Relaxed surfaces of B5Zr2ScHg (P-3m1)

Miller indices refer to the conventional cell with roughly a = 3.2 Å, c = 25.1 Å. A slab's termination, or an adsorbate's site, needn't be the most stable one. Unless it was free, the lattice is the bulk crystal's, which may come from another functional.

A (0001) slab (10 B, 2 Hg, 2 Sc and 4 Zr atoms), relaxed in r2SCAN:
18
Lattice="3.1816 0 0 -1.5908 2.7553 0 0 0 37.3674" pbc="T T F"
Hg 1.591 0.918 7.442
Sc 0 0 9.913
B 1.591 0.918 11.585
B 0 1.837 11.58
Zr 0 0 13.38
B 1.591 0.918 15.143
B 0 1.837 15.143
Zr 0 0 16.91
B 1.591 0.918 18.684
B 0 1.837 18.684
Zr 0 0 20.457
B 1.591 0.918 22.225
B 0 1.837 22.224
Zr 0 0 23.987
B 1.591 0.918 25.787
B 0 1.837 25.783
Sc 0 0 27.454
Hg 0 1.837 29.925

A (01-14) slab (50 B, 10 Hg, 10 Sc and 20 Zr atoms), relaxed in r2SCAN with the first 47 atoms held:
90
Lattice="3.1816 0 0 0 27.2438 0 0 0 29.8705" pbc="T T F"
B 0 6.212 11.946
Zr 1.591 8.199 12.072
B 0 10.21 12.186
B 1.591 25.864 12.291
Zr 0 0.609 12.416
B 1.591 2.6 12.54
Sc 1.591 20.335 12.729
Hg 0 17.759 12.864
B 0 22.227 12.896
B 1.591 10.59 13.022
Hg 1.591 15.058 13.054
Sc 0 12.482 13.19
B 0 2.973 13.379
Zr 1.591 4.964 13.502
B 0 6.953 13.627
B 1.591 22.607 13.732
Zr 0 24.618 13.847
B 1.591 26.605 13.972
B 1.591 7.327 14.466
Zr 0 9.313 14.591
B 1.591 11.324 14.706
B 0 26.979 14.811
Zr 1.591 1.724 14.936
B 0 3.715 15.059
Sc 0 21.45 15.248
Hg 1.591 18.874 15.384
B 1.591 23.342 15.416
B 0 11.704 15.542
Hg 0 16.172 15.574
Sc 1.591 13.597 15.709
B 1.591 4.088 15.898
Zr 0 6.079 16.022
B 1.591 8.067 16.147
B 0 23.722 16.252
Zr 1.591 25.733 16.367
B 0 0.476 16.492
B 0 8.441 16.986
Zr 1.591 10.428 17.111
B 0 12.439 17.226
B 1.591 0.85 17.331
Zr 0 2.838 17.456
B 1.591 4.829 17.579
Sc 1.591 22.564 17.768
Hg 0 19.988 17.903
B 0 24.456 17.936
B 1.591 12.819 18.062
Hg 1.591 17.287 18.094
B 1.591 0.549 7.823
B 0 0.741 8.271
Zr 1.591 2.835 8.472
B 0 4.668 8.734
B 1.591 5.109 9.392
Zr 0 7.105 9.54
B 1.591 8.953 9.8
Zr 1.591 26.756 9.938
B 0 1.502 10.008
Sc 0 19.466 9.989
Hg 1.591 16.787 10.053
Hg 0 13.959 10.432
B 0 9.404 10.492
Sc 1.591 11.292 10.625
B 1.591 21.083 10.551
B 1.591 1.866 10.843
Zr 0 3.851 11.024
B 1.591 5.854 11.099
B 0 21.512 11.232
Zr 1.591 23.485 11.357
B 0 25.486 11.48
Sc 0 14.746 18.176
B 0 5.216 18.388
Zr 1.591 7.245 18.519
B 0 9.204 18.729
B 1.591 24.836 18.761
Zr 0 26.854 18.836
B 1.591 1.589 19.027
B 1.591 9.667 19.398
Zr 0 11.534 19.636
B 1.591 13.565 19.707
B 0 1.958 19.861
Zr 1.591 3.945 19.93
Sc 0 23.731 20.326
B 0 14.005 20.367
B 1.591 25.61 20.434
Hg 1.591 21.078 20.529
Sc 1.591 15.614 20.933
Hg 0 18.291 20.92
B 0 26.042 21.11
Zr 1.591 0.624 21.387
B 0 2.721 21.597
B 1.591 2.905 22.051

A (10-14) slab (50 B, 10 Hg, 10 Sc and 20 Zr atoms), relaxed in r2SCAN with the first 54 atoms held:
90
Lattice="3.1816 0 0 0 27.2438 0 0 0 30.5798" pbc="T T F"
Hg 0 8.742 11.835
B 1.591 19.92 11.758
Zr 0 17.93 11.882
B 1.591 15.911 11.993
B 0 0.267 12.103
Zr 1.591 25.52 12.227
B 0 23.527 12.35
Sc 0 5.794 12.54
B 1.591 3.893 12.703
B 0 15.548 12.837
Sc 1.591 13.647 13.001
B 1.591 23.158 13.19
Zr 0 21.165 13.313
B 1.591 19.174 13.437
B 0 3.53 13.547
Zr 1.591 1.511 13.658
Hg 1.591 10.7 13.705
B 0 26.766 13.782
B 0 18.805 14.278
Hg 1.591 7.627 14.355
Zr 1.591 16.816 14.402
B 0 14.796 14.513
B 1.591 26.396 14.623
Zr 0 24.406 14.747
B 1.591 22.413 14.87
Sc 1.591 4.679 15.059
B 0 2.779 15.223
B 1.591 14.433 15.357
Sc 0 12.533 15.52
B 0 22.043 15.71
Zr 1.591 20.05 15.833
B 0 18.059 15.957
B 1.591 2.416 16.067
Zr 0 0.396 16.178
Hg 0 9.585 16.225
B 1.591 25.651 16.302
B 1.591 17.69 16.798
Hg 0 6.512 16.874
Zr 0 15.701 16.922
B 1.591 13.682 17.033
B 0 25.282 17.143
Zr 1.591 23.291 17.267
B 0 21.298 17.389
Sc 0 3.565 17.579
B 1.591 1.664 17.743
B 0 13.319 17.877
Sc 1.591 11.418 18.04
B 1.591 20.928 18.23
Zr 0 18.936 18.353
B 1.591 16.945 18.476
B 0 1.301 18.586
Hg 1.591 8.47 18.745
Zr 1.591 26.525 18.697
B 0 24.536 18.822
Sc 0 7.661 7.239
B 1.591 6.127 7.88
Zr 1.591 3.687 8.626
B 0 5.711 8.564
B 0 1.862 8.882
Hg 1.591 9.741 8.887
B 1.591 1.389 9.537
Zr 0 26.622 9.705
B 1.591 24.753 9.944
Sc 1.591 6.897 10.087
B 0 4.97 10.195
B 0 24.287 10.609
Zr 1.591 22.258 10.791
Hg 0 11.815 10.923
B 1.591 4.6 11.024
B 0 20.401 11.054
B 1.591 0.625 11.248
Zr 0 2.615 11.193
B 0 16.587 19.332
Zr 1.591 14.597 19.386
B 1.591 24.055 19.525
B 0 12.612 19.556
Hg 1.591 5.397 19.657
Zr 0 22.197 19.789
B 1.591 20.169 19.971
B 1.591 12.242 20.385
Sc 0 10.315 20.493
B 0 19.703 20.636
Zr 1.591 17.834 20.875
B 0 15.823 21.043
Hg 0 7.471 21.693
B 1.591 15.35 21.698
B 1.591 11.501 22.016
Zr 0 13.525 21.954
B 0 11.085 22.7
Sc 1.591 9.551 23.341

A (10-10) slab (40 B, 8 Hg, 8 Sc and 16 Zr atoms), relaxed in r2SCAN:
72
Lattice="3.1816 0 0 0 24.915 0 0 0 26.0213" pbc="T T F"
Zr 0 19.809 7.465
Zr 0 23.259 7.578
Sc 0 8.702 7.66
Hg 1.591 11.193 8.281
B 1.591 18.249 8.311
B 1.591 21.511 8.438
B 1.591 24.793 8.523
B 1.591 3.696 8.841
B 1.591 7.554 8.846
Hg 0 13.816 8.754
B 0 18.063 9.104
B 0 3.682 9.306
B 0 21.475 9.315
B 0 24.904 9.312
B 0 7.418 9.641
Sc 1.591 16.302 9.793
Zr 1.591 1.749 10.217
Zr 1.591 19.738 10.214
Zr 1.591 23.151 10.321
Zr 1.591 5.557 10.35
Sc 1.591 9.031 10.649
B 0 17.866 10.944
B 0 0.001 11.191
B 0 3.629 11.176
B 0 21.409 11.2
B 0 7.286 11.433
Hg 0 11.336 11.508
Hg 1.591 13.826 11.588
B 1.591 17.813 11.847
B 1.591 0.009 12.088
B 1.591 3.605 12.072
B 1.591 21.379 12.113
B 1.591 7.219 12.34
Sc 0 16.088 12.64
Zr 0 19.571 12.93
Zr 0 1.795 12.969
Zr 0 5.344 13.092
Zr 0 23.12 13.052
Sc 0 8.827 13.381
B 1.591 17.696 13.681
B 1.591 3.536 13.909
B 1.591 21.31 13.949
B 1.591 24.906 13.933
B 1.591 7.102 14.174
Hg 1.591 11.089 14.434
Hg 0 13.579 14.513
B 0 17.629 14.588
B 0 -0.001 14.83
B 0 3.506 14.821
B 0 21.286 14.846
B 0 7.049 15.078
Sc 1.591 15.884 15.373
Zr 1.591 1.764 15.7
Zr 1.591 19.358 15.671
Zr 1.591 5.177 15.808
Zr 1.591 23.166 15.804
Sc 1.591 8.613 16.229
B 0 17.497 16.38
B 0 0.011 16.71
B 0 3.44 16.707
B 0 21.233 16.715
B 0 6.852 16.917
B 1.591 17.361 17.175
B 1.591 21.219 17.181
Hg 0 11.099 17.267
B 1.591 0.122 17.499
B 1.591 3.404 17.583
B 1.591 6.666 17.71
Hg 1.591 13.721 17.74
Zr 0 1.656 18.443
Sc 0 16.213 18.362
Zr 0 5.106 18.556

A (10-10) slab (60 B, 12 Hg, 12 Sc and 24 Zr atoms), relaxed in r2SCAN:
108
Lattice="3.1816 0 0 0 24.915 0 0 0 31.5319" pbc="T T F"
Zr 0 19.831 7.499
Sc 0 8.693 7.599
Zr 0 23.31 7.591
Hg 1.591 11.211 8.21
B 1.591 18.266 8.355
B 1.591 21.551 8.441
B 1.591 24.859 8.531
B 1.591 3.701 8.836
B 1.591 7.522 8.771
Hg 0 13.862 8.789
B 0 18.084 9.152
B 0 0.05 9.326
B 0 3.692 9.323
B 0 21.52 9.32
B 0 7.391 9.566
Sc 1.591 16.325 9.877
Zr 1.591 19.779 10.23
Zr 1.591 1.804 10.254
Zr 1.591 5.547 10.336
Zr 1.591 23.207 10.316
Sc 1.591 9.028 10.557
B 0 17.909 11.004
B 0 0.063 11.204
B 0 3.663 11.204
Hg 0 11.4 11.229
B 0 21.466 11.196
B 0 7.283 11.363
Hg 1.591 13.881 11.679
B 1.591 17.881 11.916
B 1.591 0.069 12.108
B 1.591 3.645 12.115
B 1.591 21.445 12.098
B 1.591 7.231 12.269
Sc 0 16.186 12.764
Zr 0 19.648 12.938
Zr 0 1.846 13.022
Zr 0 23.191 13.031
Zr 0 5.394 13.104
Sc 0 8.88 13.23
B 1.591 17.809 13.766
B 1.591 0.042 13.943
B 1.591 21.394 13.911
B 1.591 3.6 13.966
B 1.591 7.169 14.094
Hg 1.591 11.237 14.096
Hg 0 13.753 14.563
B 0 17.799 14.686
B 0 21.376 14.817
B 0 0.022 14.853
B 0 3.582 14.888
B 0 7.16 15.008
Sc 1.591 16.116 15.563
Zr 1.591 19.583 15.677
Zr 1.591 1.782 15.773
Zr 1.591 23.133 15.759
Zr 1.591 5.332 15.855
Sc 1.591 8.799 15.969
B 0 17.755 16.524
B 0 21.333 16.644
B 0 3.539 16.715
B 0 24.893 16.679
B 0 7.116 16.846
Hg 0 11.162 16.969
Hg 1.591 13.678 17.436
B 1.591 17.746 17.438
B 1.591 3.521 17.621
B 1.591 21.315 17.566
B 1.591 24.873 17.589
B 1.591 7.106 17.766
Sc 0 16.035 18.302
Zr 0 19.521 18.428
Zr 0 1.724 18.501
Zr 0 23.069 18.509
Zr 0 5.267 18.594
Sc 0 8.729 18.768
B 1.591 17.684 19.263
B 1.591 3.47 19.434
B 1.591 21.27 19.417
B 1.591 24.846 19.424
B 1.591 7.034 19.616
Hg 1.591 11.034 19.853
B 0 17.632 20.169
B 0 3.449 20.336
Hg 0 13.515 20.303
B 0 21.252 20.328
B 0 24.852 20.328
B 0 7.006 20.528
Sc 1.591 15.887 20.975
Zr 1.591 1.708 21.215
Zr 1.591 19.368 21.196
Zr 1.591 5.135 21.302
Zr 1.591 23.111 21.277
Sc 1.591 8.59 21.655
B 0 17.524 21.966
B 0 3.395 22.212
B 0 21.223 22.209
B 0 24.865 22.206
B 0 6.831 22.379
Hg 0 11.053 22.743
B 1.591 21.214 22.696
B 1.591 17.393 22.76
B 1.591 0.056 23.001
B 1.591 3.364 23.091
B 1.591 6.649 23.177
Hg 1.591 13.704 23.322
Zr 0 1.605 23.941
Sc 0 16.221 23.933
Zr 0 5.084 24.033

A (01-14) slab (50 B, 10 Hg, 10 Sc and 20 Zr atoms), relaxed in r2SCAN:
90
Lattice="3.1816 0 0 0 27.2438 0 0 0 28.3435" pbc="T T F"
Zr 0 17.984 7.768
B 1.591 19.742 7.971
B 1.591 4.788 8.533
Hg 1.591 12.253 8.53
B 0 20.212 8.629
Zr 1.591 22.197 8.745
Hg 0 9.56 8.835
Sc 0 14.845 8.923
B 0 4.953 8.973
B 0 24.029 8.961
Sc 1.591 6.989 9.162
B 1.591 16.654 9.299
B 1.591 24.502 9.606
Zr 0 26.517 9.688
B 1.591 1.108 9.885
B 0 17.05 10.087
Zr 1.591 18.996 10.281
B 0 20.98 10.323
B 0 1.578 10.545
Zr 1.591 3.592 10.591
B 0 5.712 10.678
B 1.591 21.37 11.146
Zr 0 23.322 11.285
B 1.591 25.319 11.274
Hg 0 13.226 11.397
B 1.591 6.102 11.504
Hg 1.591 10.59 11.453
Sc 0 7.995 11.628
Sc 1.591 15.809 11.568
B 0 17.712 11.829
B 0 25.718 12.093
Zr 1.591 0.443 12.214
B 0 2.426 12.21
B 1.591 18.104 12.655
Zr 0 20.131 12.753
B 1.591 22.107 12.841
B 1.591 2.844 13.016
Zr 0 4.845 13.085
B 1.591 6.866 13.182
B 0 22.5 13.664
Zr 1.591 24.494 13.708
B 0 26.483 13.763
B 0 7.273 14.008
Hg 0 11.742 14.134
Sc 1.591 9.172 14.174
Hg 1.591 14.387 14.209
Sc 0 16.957 14.169
B 1.591 18.856 14.335
Zr 0 1.635 14.635
B 1.591 26.89 14.58
B 1.591 3.629 14.679
B 0 19.263 15.161
Zr 1.591 21.285 15.258
B 0 23.285 15.328
B 0 4.022 15.502
Zr 1.591 5.998 15.59
B 0 8.025 15.688
B 1.591 23.703 16.133
Zr 0 25.686 16.129
B 1.591 0.411 16.25
B 1.591 8.417 16.514
Sc 1.591 18.134 16.715
Sc 0 10.32 16.775
B 0 20.027 16.84
Hg 1.591 12.903 16.946
Hg 0 15.54 16.891
B 0 0.811 17.069
Zr 1.591 2.807 17.058
B 0 4.76 17.197
B 1.591 20.417 17.665
Zr 0 22.538 17.752
B 1.591 24.551 17.799
B 1.591 5.149 18.02
Zr 0 7.133 18.062
B 1.591 9.079 18.257
B 0 25.021 18.459
B 0 1.627 18.737
Zr 1.591 26.856 18.655
B 0 9.476 19.044
Sc 0 19.14 19.181
B 1.591 2.101 19.382
Sc 1.591 11.285 19.421
B 1.591 21.176 19.37
Hg 1.591 16.569 19.508
Zr 0 3.932 19.599
B 1.591 5.918 19.715
Hg 0 13.876 19.813
B 0 21.342 19.81
B 0 6.388 20.372
Zr 1.591 8.145 20.575

A (01-13) slab (40 B, 8 Hg, 8 Sc and 16 Zr atoms), relaxed in r2SCAN with the first 36 atoms held:
72
Lattice="3.1816 0 0 -1.5908 26.2503 0 0 0 28.5616" pbc="T T F"
B 1.591 20.089 11.722
Zr 0 22.079 12.03
B 1.591 1.447 12.101
B 1.591 24.045 12.345
Zr 0 3.417 12.415
B 0 9.063 12.478
B 1.591 5.384 12.73
Sc 1.591 10.93 12.826
Hg 0 13.507 12.938
Hg 1.591 16.214 13.008
Sc 0 18.791 13.121
B 0 24.337 13.216
Zr 0 0.054 13.531
B 1.591 20.658 13.469
B 0 5.676 13.601
B 1.591 2.024 13.845
Zr 1.591 7.641 13.917
B 0 9.632 14.224
B 0 20.956 14.338
Zr 1.591 22.947 14.645
B 0 2.315 14.716
Zr 1.591 4.285 15.03
B 0 24.913 14.96
B 1.591 9.93 15.093
B 0 6.252 15.345
Sc 0 11.797 15.441
Hg 1.591 14.374 15.554
Hg 0 17.082 15.623
Sc 1.591 19.659 15.736
B 1.591 25.204 15.831
Zr 1.591 0.921 16.146
B 0 21.526 16.084
B 1.591 6.543 16.216
B 0 2.891 16.46
Zr 0 8.509 16.532
B 1.591 10.5 16.839
B 1.591 3.855 7.805
B 0 4.034 8.27
Zr 1.591 6.076 8.711
B 1.591 0.374 8.954
B 0 7.838 9.19
B 0 0.514 9.441
Zr 1.591 2.568 9.784
B 1.591 8.182 9.903
B 0 4.581 10.091
Hg 0 15.528 10.099
Sc 0 10.045 10.196
Hg 1.591 12.707 10.229
Sc 1.591 18.182 10.295
B 1.591 4.848 10.958
B 0 19.736 11.011
Zr 0 25.42 10.967
B 0 1.141 11.234
Zr 0 6.782 11.367
B 1.591 8.781 11.625
B 1.591 21.824 16.94
Zr 0 23.83 17.203
B 1.591 3.208 17.301
Zr 0 5.137 17.553
B 0 10.857 17.551
B 1.591 25.783 17.592
Sc 1.591 12.416 18.258
Hg 1.591 17.906 18.335
Sc 0 20.58 18.386
Hg 0 15.074 18.461
B 0 26.064 18.457
Zr 0 1.79 18.724
B 1.591 22.442 18.679
B 0 22.797 19.388
Zr 1.591 24.596 19.849
B 1.591 0.409 20.256
B 0 0.557 20.73

A (01-13) slab (40 B, 8 Hg, 8 Sc and 16 Zr atoms), relaxed in r2SCAN with the first 32 atoms held:
72
Lattice="3.1816 0 0 -1.5908 26.2503 0 0 0 25.953" pbc="T T F"
Zr 0 22.079 10.915
B 1.591 1.447 10.986
B 1.591 24.045 11.23
Zr 0 3.417 11.3
B 0 9.063 11.363
B 1.591 5.384 11.615
Sc 1.591 10.93 11.711
Hg 0 13.507 11.824
Hg 1.591 16.214 11.893
Sc 0 18.791 12.006
B 0 24.337 12.101
Zr 0 0.054 12.416
B 1.591 20.658 12.354
B 0 5.676 12.486
B 1.591 2.024 12.73
Zr 1.591 7.641 12.802
B 0 9.632 13.109
B 0 20.956 13.223
Zr 1.591 22.947 13.53
B 0 2.315 13.601
B 0 24.913 13.845
Zr 1.591 4.285 13.916
B 1.591 9.93 13.978
B 0 6.252 14.23
Sc 0 11.797 14.326
Hg 1.591 14.374 14.439
Hg 0 17.082 14.508
Sc 1.591 19.659 14.621
B 1.591 25.204 14.716
Zr 1.591 0.921 15.031
B 0 21.526 14.969
B 1.591 6.543 15.101
B 1.591 0.46 7.81
B 0 8.144 8.243
B 0 0.612 8.274
Zr 1.591 21.286 8.367
Zr 1.591 2.678 8.689
B 1.591 8.254 8.704
B 0 23.05 8.713
Hg 0 15.465 8.945
B 0 4.444 9.127
Sc 0 10.241 9.149
Hg 1.591 12.813 9.107
Sc 1.591 18.002 9.341
B 1.591 23.431 9.441
B 0 19.809 9.775
Zr 0 25.386 9.768
B 1.591 4.8 9.85
B 0 1.171 10.1
Zr 0 6.745 10.166
B 1.591 8.791 10.5
B 1.591 20.137 10.595
B 0 2.882 15.365
Zr 0 8.505 15.362
B 1.591 10.441 15.728
B 1.591 21.804 15.833
B 1.591 3.177 16.2
Zr 0 23.871 16.18
Zr 0 5.182 16.505
B 0 10.765 16.545
B 1.591 25.833 16.514
B 1.591 7.114 16.889
Sc 1.591 12.566 16.994
Hg 1.591 17.776 17.222
Sc 0 20.356 17.182
B 0 26.211 17.236
Hg 0 15.115 17.368
Zr 0 1.735 17.581
B 0 7.509 17.585
B 1.591 22.345 17.626
Zr 1.591 9.282 17.939
B 0 22.452 18.087

A (10-11) slab (40 B, 8 Hg, 8 Sc and 16 Zr atoms), relaxed in r2SCAN:
72
Lattice="3.1816 0 0 1.5908 25.0668 0 0 0 25.6919" pbc="T T F"
Hg 3.182 13.211 7.716
B 1.591 17.469 7.677
Zr 1.591 1.66 7.793
B 3.182 17.414 8.149
B 1.591 21.225 8.1
Zr 1.591 5.006 8.256
Sc 1.591 8.243 8.483
B 1.591 25.054 8.453
B 3.182 21.179 8.576
B 3.182 3.228 8.935
Sc 1.591 15.536 8.923
Hg 3.182 10.613 9.206
B 3.182 24.804 9.209
B 3.182 6.633 9.329
Zr 1.591 19.169 9.299
B 1.591 3.107 9.814
Zr 1.591 22.915 9.799
B 3.182 17.201 10.008
B 1.591 6.55 10.214
B 3.182 20.909 10.428
Zr 3.182 1.297 10.507
Hg 1.591 13.017 10.662
B 1.591 17.131 10.91
Zr 3.182 4.708 10.955
B 3.182 24.469 11.054
Sc 3.182 8.127 11.244
B 1.591 20.77 11.313
B 1.591 2.877 11.669
Sc 3.182 15.38 11.664
B 1.591 24.304 11.938
Zr 3.182 18.852 12.002
B 1.591 6.394 12.06
Hg 1.591 10.441 12.161
Zr 3.182 22.402 12.502
B 3.182 2.743 12.573
B 1.591 16.949 12.728
B 3.182 6.301 12.963
B 1.591 20.506 13.119
Zr 1.591 0.848 13.19
Hg 3.182 12.808 13.531
B 3.182 16.856 13.632
Zr 1.591 4.398 13.69
B 1.591 24.012 13.754
Sc 1.591 7.87 14.028
B 3.182 20.373 14.023
B 3.182 2.479 14.378
Sc 1.591 15.122 14.448
B 3.182 23.848 14.638
Zr 1.591 18.542 14.737
B 3.182 6.119 14.782
Hg 3.182 10.233 15.029
Zr 1.591 21.952 15.185
B 1.591 2.341 15.263
B 3.182 16.7 15.478
B 1.591 6.049 15.684
Zr 3.182 0.335 15.893
B 3.182 20.143 15.878
Zr 3.182 4.081 16.393
B 1.591 16.617 16.363
Hg 1.591 12.637 16.486
B 3.182 23.513 16.483
Sc 3.182 7.714 16.769
B 1.591 20.022 16.757
B 1.591 2.071 17.116
Sc 3.182 15.006 17.209
B 1.591 23.262 17.239
Zr 3.182 18.244 17.435
B 1.591 5.835 17.543
B 3.182 2.025 17.592
Zr 3.182 21.59 17.899
B 3.182 5.781 18.015
Hg 1.591 10.039 17.976

A (10-12) slab (40 B, 8 Hg, 8 Sc and 16 Zr atoms), relaxed in r2SCAN:
72
Lattice="3.1816 0 0 0 25.5171 0 0 0 25.3637" pbc="T T F"
Sc 1.591 7.733 7.637
Zr 0 19.096 7.671
B 0 2.581 7.926
Hg 0 13.022 7.932
B 1.591 24.275 7.891
B 1.591 17.429 8.237
Zr 0 22.56 8.273
B 1.591 2.465 8.354
B 0 6.374 8.578
Hg 0 10.079 8.696
Zr 0 0.325 8.832
B 1.591 20.624 8.902
B 0 17.106 8.986
B 1.591 6.091 9.338
Sc 1.591 15.25 9.347
B 1.591 24.012 9.595
Zr 0 4.144 9.728
B 0 20.438 9.759
B 1.591 2.06 10.162
Zr 1.591 18.569 10.362
B 0 23.845 10.459
Sc 0 7.502 10.62
Hg 1.591 12.371 10.668
B 0 16.585 10.751
B 0 1.871 11.047
Zr 1.591 21.949 11.023
B 1.591 5.646 11.083
B 1.591 16.374 11.629
B 0 20.071 11.608
Zr 1.591 25.457 11.626
Hg 1.591 9.652 11.808
B 0 5.422 11.964
Sc 0 14.517 12.091
B 0 23.523 12.241
Zr 1.591 3.422 12.36
B 1.591 19.869 12.507
B 0 1.483 12.857
Zr 0 17.929 13.004
B 1.591 23.346 13.122
Sc 1.591 6.835 13.272
B 1.591 15.93 13.4
Hg 0 11.699 13.555
B 0 4.978 13.735
Zr 0 21.412 13.738
B 1.591 1.281 13.756
B 0 15.705 14.281
B 1.591 19.481 14.316
Zr 0 24.92 14.34
B 1.591 4.767 14.612
Hg 0 8.981 14.696
Sc 1.591 13.85 14.744
B 1.591 23.024 14.904
Zr 0 2.783 15.002
B 0 19.292 15.201
B 1.591 0.914 15.604
Zr 1.591 17.207 15.636
B 0 22.857 15.768
Sc 0 6.102 16.017
B 0 15.261 16.026
B 1.591 4.246 16.378
B 0 0.727 16.461
Zr 1.591 21.027 16.532
Hg 1.591 11.273 16.668
B 1.591 14.978 16.786
B 0 18.887 17.01
B 0 3.922 17.127
Zr 1.591 24.309 17.09
Hg 1.591 8.33 17.431
B 1.591 18.77 17.438
B 0 22.594 17.473
Zr 1.591 2.256 17.692
Sc 0 13.619 17.727

A (10-13) slab (40 B, 8 Hg, 8 Sc and 16 Zr atoms), relaxed in r2SCAN with the first 44 atoms held:
72
Lattice="3.1816 0 0 1.5908 26.2503 0 0 0 30.0508" pbc="T T F"
Zr 3.182 21.966 11.68
B 1.591 19.996 11.994
Sc 3.182 6.592 12.385
B 3.182 1.048 12.481
B 1.591 4.716 12.73
Zr 3.182 25.329 12.796
B 3.182 19.709 12.866
Hg 1.591 11.587 13.075
B 1.591 23.357 13.109
Zr 1.591 17.741 13.181
B 3.182 15.742 13.485
B 3.182 4.435 13.605
Zr 1.591 2.436 13.909
Hg 1.591 8.59 14.016
B 3.182 23.07 13.981
B 3.182 0.468 14.224
Zr 1.591 21.098 14.295
B 1.591 15.461 14.36
B 3.182 19.129 14.609
Sc 3.182 13.585 14.705
Sc 1.591 5.724 15
B 1.591 0.181 15.096
B 3.182 3.848 15.345
Zr 1.591 24.462 15.411
B 1.591 18.842 15.482
Hg 3.182 10.719 15.69
B 3.182 22.49 15.724
Zr 3.182 16.874 15.796
B 1.591 14.874 16.101
B 1.591 3.568 16.22
Zr 3.182 1.568 16.524
Hg 3.182 7.723 16.631
B 1.591 22.202 16.597
B 3.182 25.85 16.839
Zr 3.182 20.231 16.91
B 3.182 14.594 16.975
B 1.591 18.261 17.224
Sc 1.591 12.718 17.32
Sc 3.182 4.856 17.615
B 1.591 25.564 17.712
Zr 3.182 23.594 18.026
B 3.182 17.974 18.097
Hg 1.591 9.851 18.305
B 1.591 21.622 18.339
B 1.591 6.282 7.879
B 3.182 6.119 8.319
Zr 1.591 4.046 8.698
B 3.182 2.261 9.137
B 1.591 1.882 9.832
Sc 1.591 7.49 9.816
B 3.182 5.555 10.124
Zr 1.591 26.165 10.183
B 3.182 24.344 10.602
B 1.591 5.27 10.984
Zr 3.182 3.303 11.342
Hg 3.182 9.576 11.303
B 1.591 23.941 11.305
B 1.591 1.315 11.601
Zr 1.591 16.01 18.362
B 3.182 14.051 18.719
B 3.182 21.213 19.086
Hg 1.591 6.774 19.484
Zr 1.591 19.389 19.517
B 1.591 13.756 19.575
Sc 3.182 11.853 19.878
B 3.182 17.39 19.878
B 1.591 16.98 20.582
Zr 3.182 15.197 21.019
Hg 3.182 9.103 21.328
B 1.591 13.181 21.273
B 3.182 12.832 21.998
Sc 1.591 11.351 22.764

A (10-13) slab (40 B, 8 Hg, 8 Sc and 16 Zr atoms), relaxed in r2SCAN:
72
Lattice="3.1816 0 0 1.5908 26.2503 0 0 0 25.1657" pbc="T T F"
Sc 3.182 7.98 7.333
B 3.182 2.691 7.8
Zr 1.591 0.917 7.923
B 1.591 6.555 8.149
Hg 1.591 13.266 8.146
B 3.182 21.381 8.109
Zr 1.591 19.625 8.225
B 1.591 25.315 8.362
Hg 1.591 10.249 8.566
B 3.182 17.76 8.701
B 3.182 6.182 8.867
Zr 1.591 4.155 9
B 3.182 24.9 9.03
Zr 1.591 22.874 9.28
B 1.591 17.37 9.384
B 3.182 2.209 9.453
Sc 3.182 15.483 9.594
B 3.182 20.92 9.761
B 1.591 1.909 10.28
Sc 1.591 7.477 10.286
B 3.182 5.577 10.563
B 1.591 20.623 10.588
Zr 1.591 26.214 10.592
Hg 3.182 12.41 10.779
B 3.182 24.242 10.815
Zr 3.182 18.678 10.908
B 1.591 16.662 11.118
B 1.591 5.281 11.433
Hg 3.182 9.567 11.595
Zr 3.182 3.297 11.695
B 1.591 23.94 11.675
B 1.591 1.321 12.005
B 3.182 16.366 11.977
Zr 3.182 21.999 11.998
Sc 1.591 14.479 12.307
B 1.591 20.031 12.316
B 3.182 1.014 12.849
Sc 3.182 6.565 12.858
B 1.591 4.679 13.189
B 3.182 19.724 13.16
Zr 3.182 25.296 13.168
Zr 1.591 17.747 13.471
B 1.591 23.354 13.491
Hg 1.591 11.478 13.571
B 3.182 15.763 13.733
B 3.182 4.383 14.048
Zr 1.591 2.367 14.258
Hg 1.591 8.635 14.386
B 3.182 23.053 14.351
B 3.182 0.421 14.578
B 1.591 15.467 14.602
Zr 1.591 21.081 14.574
Sc 3.182 13.568 14.879
B 3.182 19.136 14.885
B 1.591 0.125 15.404
Sc 1.591 5.562 15.571
B 1.591 18.835 15.712
B 3.182 3.674 15.781
Zr 1.591 24.421 15.886
B 3.182 22.395 16.136
Zr 3.182 16.89 16.165
B 1.591 14.863 16.299
B 1.591 3.284 16.465
Hg 3.182 10.795 16.6
B 1.591 21.98 16.804
Zr 3.182 1.419 16.941
Hg 3.182 7.779 17.02
B 3.182 14.49 17.017
B 3.182 25.914 17.057
Zr 3.182 20.128 17.243
B 1.591 18.354 17.366
Sc 1.591 13.064 17.833
